Relaxed crystal structures

MnF6 (P-1), relaxed in r2SCAN+U+rVV10:
{"group": "P-1", "cell": {"a": 4.621, "b": 4.673, "c": 4.896, "alpha": 105.1, "beta": 98.86, "gamma": 119.13}, "sites": [["Mn", "1a", 0, 0, 0], ["F", "2i", 0.1494, 0.3965, 0.2856], ["F", "2i", 0.1844, 0.2285, 0.7824], ["F", "2i", 0.4109, 0.0376, 0.1633]]}

MnF3 (C2/c), relaxed in r2SCAN+U+rVV10:
{"group": "I2/c", "cell": {"a": 5.499, "b": 4.893, "c": 7.165, "beta": 94.56}, "sites": [["Mn", "4a", 0, 0, 0], ["F", "4e", 0, 0.1391, 0.25], ["F", "8f", 0.1729, 0.2984, 0.9341]]}

Mn2F5 (C2/c), relaxed in r2SCAN+U+rVV10:
{"group": "C2/c", "cell": {"a": 8.689, "b": 6.163, "c": 7.731, "beta": 117.53}, "sites": [["Mn", "4a", 0, 0, 0], ["Mn", "4e", 0, 0.5342, 0.25], ["F", "4e", 0, 0.872, 0.25], ["F", "8f", 0.977, 0.2999, 0.0454], ["F", "8f", 0.2391, 0.0324, 0.1332]]}

MnF3 (R-3), relaxed in r2SCAN+U+rVV10:
{"group": "R-3", "cell": {"a": 5.034, "c": 13.531}, "sites": [["Mn", "3a", 0, 0, 0], ["Mn", "3b", 0, 0, 0.5], ["F", "18f", 0.2766, 0.3149, 0.079]]}

Mn3F8 (C2/m), relaxed in r2SCAN+U+rVV10:
{"group": "C2/m", "cell": {"a": 9.508, "b": 6.266, "c": 4.867, "beta": 86.77}, "sites": [["Mn", "2a", 0, 0, 0], ["Mn", "4f", 0.25, 0.25, 0.5], ["F", "4i", 0.1492, 0, 0.293], ["F", "4i", 0.6608, 0, 0.3551], ["F", "8j", 0.1122, 0.2306, 0.7785]]}

Mn3F8 (P2), relaxed in r2SCAN+U+rVV10:
{"group": "P2", "cell": {"a": 4.734, "b": 5.623, "c": 5.326, "beta": 95.39}, "sites": [["Mn", "1a", 0, 0.164, 0], ["Mn", "1b", 0, 0.8664, 0.5], ["Mn", "1c", 0.5, 0.6515, 0], ["F", "2e", 0.2096, 0.1004, 0.6762], ["F", "2e", 0.2351, 0.9118, 0.1558], ["F", "2e", 0.2477, 0.3923, 0.1333], ["F", "2e", 0.2338, 0.644, 0.6671]]}

Mn2F5 (P21), relaxed in r2SCAN+U+rVV10:
{"group": "P2_1", "cell": {"a": 4.883, "b": 4.795, "c": 7.598, "beta": 106.48}, "sites": [["Mn", "2a", 0.6818, 0, 0.868], ["Mn", "2a", 0.9042, 0.0081, 0.318], ["F", "2a", 0.3741, 0.2795, 0.9042], ["F", "2a", 0.8278, 0.7787, 0.4972], ["F", "2a", 0.808, 0.2701, 0.7013], ["F", "2a", 0.3988, 0.7443, 0.6913], ["F", "2a", 0.0295, 0.7162, 0.8872]]}

Mn2F5 (Pc), relaxed in r2SCAN+U+rVV10:
{"group": "Pn", "cell": {"a": 4.924, "b": 5.803, "c": 6.055, "beta": 105.7}, "sites": [["Mn", "2a", 0, 0.3478, 0], ["Mn", "2a", -0.1604, 0.0997, 0.3872], ["F", "2a", 0.0061, 0.4368, 0.2903], ["F", "2a", 0.0604, 0.2336, 0.7311], ["F", "2a", 0.0408, 0.6469, 0.9185], ["F", "2a", 0.6308, 1.1642, 0.0274], ["F", "2a", 0.1393, 0.0619, 0.1298]]}

Mn4F11 (P1), relaxed in r2SCAN+U+rVV10:
{"group": "P1", "cell": {"a": 5.396, "b": 5.034, "c": 7.354, "alpha": 87.25, "beta": 97.47, "gamma": 92.15}, "sites": [["Mn", "1a", 0, 0, 0], ["Mn", "1a", 0.4783, 0.4919, 0.5011], ["Mn", "1a", 0.4635, 0.5331, 0.0078], ["Mn", "1a", -0.0234, -0.0031, 0.4925], ["F", "1a", -0.0482, 0.134, 0.2226], ["F", "1a", -0.0174, 0.8844, 0.764], ["F", "1a", 0.1342, 0.3296, 0.9276], ["F", "1a", 0.8215, 0.6926, 0.0618], ["F", "1a", 0.3518, 0.8886, 0.063], ["F", "1a", 0.5045, 0.5921, 0.7425], ["F", "1a", 0.4543, 0.3805, 0.2627], ["F", "1a", 0.653, 0.7919, 0.4346], ["F", "1a", 0.3044, 0.1901, 0.5668], ["F", "1a", 0.7734, 0.3121, 0.5544], ["F", "1a", 0.1834, 0.6748, 0.4472]]}

MnF2 (Fm-3m), relaxed in r2SCAN+U+rVV10:
{"group": "Fm-3m", "cell": {"a": 5.156}, "sites": [["Mn", "4a", 0, 0, 0], ["F", "8c", 0.25, 0.25, 0.25]]}

MnF3 (P2/c), relaxed in r2SCAN+U+rVV10:
{"group": "P2/c", "cell": {"a": 4.588, "b": 4.553, "c": 8.263, "beta": 93.5}, "sites": [["Mn", "2a", 0, 0, 0], ["Mn", "2f", 0.5, 0.4751, 0.25], ["F", "4g", 0.281, 0.2806, 0.0119], ["F", "4g", 0.212, 0.7891, 0.1561], ["F", "4g", 0.7971, 0.2072, 0.1453]]}

Mn4F11 (P1), relaxed in r2SCAN+U+rVV10:
{"group": "P1", "cell": {"a": 5.342, "b": 4.946, "c": 7.506, "alpha": 91.63, "beta": 97.23, "gamma": 89.69}, "sites": [["Mn", "1a", 0, 0, 0], ["Mn", "1a", 0.5039, 0.5108, 0.4963], ["Mn", "1a", 0.5054, 0.4836, -0.0074], ["Mn", "1a", 0.0063, 0.0263, 0.4799], ["F", "1a", -0.0068, 0.1716, 0.2403], ["F", "1a", 0.1692, 0.2798, 0.9095], ["F", "1a", 0.8405, 0.6891, 0.0552], ["F", "1a", 0.3045, 0.8244, 0.0456], ["F", "1a", 0.6949, 0.1466, 0.9095], ["F", "1a", 0.5065, 0.6205, 0.7324], ["F", "1a", 0.5006, 0.3996, 0.2606], ["F", "1a", 0.7056, 0.8382, 0.4508], ["F", "1a", 0.3138, 0.1835, 0.5581], ["F", "1a", 0.8355, 0.3189, 0.5665], ["F", "1a", 0.1744, 0.7072, 0.4357]]}
